Relaxed point defects in ScNiCu (Imma)

Each is one defect in a periodic cell, named by the atoms that it adds and removes. Nearby atoms may have rearranged, and its site needn't be the most stable one. Unless it was free, the lattice is the bulk crystal's, which may come from another functional.

One interstitial He atom (Cu16HeNi16Sc16), relaxed in r2SCAN with the lattice free:
49
Lattice="-4.9354 -4.9985 6.8991 4.9354 4.9944 6.8961 -4.935 4.994 6.8961" pbc="T T T"
Cu -1.215 1.207 1.749
Ni -2.454 2.476 3.477
Sc -0.005 1.257 4.347
Cu -1.269 -1.276 5.154
Cu -3.695 3.747 5.177
Cu 1.231 3.762 5.194
Sc -2.462 1.256 6.044
Ni -4.942 -2.497 6.917
Ni -4.919 0.003 6.905
Ni -0.244 0.003 6.906
Ni -0.011 2.49 6.903
Ni -4.915 4.999 6.904
Ni -0.01 4.999 6.903
Sc -2.463 -1.25 7.766
Sc 2.439 3.749 7.803
Sc -2.487 3.763 7.781
Cu -3.696 -3.741 8.633
Cu -3.72 1.266 8.635
Cu -1.235 6.245 8.631
Cu 1.231 6.237 8.613
Cu -1.268 1.282 8.656
Cu 1.158 1.286 8.694
Sc -4.835 -1.233 9.512
Sc -4.942 3.747 9.455
Sc -0.045 3.748 9.464
Ni -2.454 -2.47 10.333
Ni 2.455 2.488 10.349
Ni 2.448 4.97 10.345
Ni -2.488 0.03 10.361
Ni -2.481 2.513 10.357
Ni -2.475 5.015 10.369
Sc -4.98 1.252 11.242
Sc 0.102 6.233 11.194
Sc -0.006 1.253 11.251
Cu -3.778 3.714 12.012
Cu -6.17 -1.245 12.075
Cu -1.215 -1.2 12.06
Cu -1.246 3.747 12.078
Cu 1.215 3.734 12.071
Sc -2.324 6.415 12.77
Sc -7.422 1.237 12.926
Sc -2.496 1.252 12.903
Ni -4.946 2.51 13.803
He -2.956 4.997 13.8
Ni -0.006 7.498 13.789
Sc -2.325 3.58 14.833
Cu -1.246 6.248 15.525
Sc -4.94 3.743 16.359
Ni -2.475 4.979 17.233
